Relaxed surfaces of CoN2 (Pnnm)

Miller indices refer to the conventional cell with roughly a = 3.7 Å, b = 4.6 Å, c = 2.7 Å. A slab's termination, or an adsorbate's site, needn't be the most stable one. Unless it was free, the lattice is the bulk crystal's, which may come from another functional.

A (101) slab (8 Co and 16 N atoms), relaxed in RPBE:
24
Lattice="4.64 0 0 0 4.6778 0 0 0 21.2382" pbc="T T F"
N 2.747 1.998 7.06
N 4.213 4.337 7.06
N 1.873 1.112 7.281
Co 4.604 1.521 7.335
N 0.447 3.451 7.281
Co 2.356 3.86 7.335
N 4.244 1.19 9.226
N 2.716 3.528 9.226
Co 2.336 0.718 9.542
Co 4.624 3.057 9.542
N 0.437 0.328 9.801
N 1.883 2.667 9.801
N 2.757 0.539 11.437
N 4.203 2.878 11.437
Co 0.016 0.148 11.696
Co 2.304 2.487 11.696
N 0.396 2.016 12.012
N 1.924 4.355 12.012
Co 0.036 1.685 13.903
Co 2.284 4.023 13.903
N 2.767 2.094 13.957
N 4.193 4.432 13.957
N 1.893 1.208 14.178
N 0.427 3.547 14.178

A (101) slab with F added as an adsorbate (16 Co, 1 F and 32 N atoms), relaxed in RPBE with the first 24 atoms held:
49
Lattice="4.64 4.6778 0 -4.64 4.6778 0 0 0 21.2382" pbc="T T F"
N -1.893 1.998 5.809
N -0.427 4.337 5.809
N 4.213 4.337 5.809
N -1.893 6.676 5.809
N 0.447 3.451 6.03
N -2.767 5.79 6.03
N 1.873 5.79 6.03
N 0.447 8.129 6.03
Co -0.036 1.521 6.084
Co -2.284 3.86 6.084
Co 2.356 3.86 6.084
Co -0.036 6.199 6.084
N -0.395 1.19 7.976
N -1.925 3.529 7.976
N 2.715 3.529 7.976
N -0.395 5.867 7.976
Co -0.016 3.058 8.292
Co -2.304 5.396 8.292
Co 2.336 5.396 8.292
Co -0.016 7.735 8.292
N 1.883 2.667 8.551
N -4.203 5.006 8.551
N 0.437 5.006 8.551
N 1.883 7.345 8.551
N -0.443 2.861 10.179
N -1.877 5.204 10.176
N 2.761 5.204 10.179
N -0.432 7.529 10.185
Co 0.021 0.13 10.421
Co -2.345 2.473 10.428
Co 2.307 2.478 10.437
Co 0.018 4.807 10.427
N 0.393 2.007 10.76
N -2.715 4.344 10.754
N 1.929 4.345 10.761
N 0.388 6.691 10.816
Co 0.038 1.731 12.655
N -1.871 2.137 12.711
Co -2.356 4.075 12.657
Co 2.285 4.075 12.673
N -0.45 4.461 12.656
N 4.194 4.482 12.718
N -1.883 6.827 12.702
Co 0.028 6.41 12.808
N 0.422 3.6 12.891
N -2.744 5.94 12.891
N 1.913 5.93 12.917
N 0.436 8.3 12.915
F -0.167 6.221 14.642
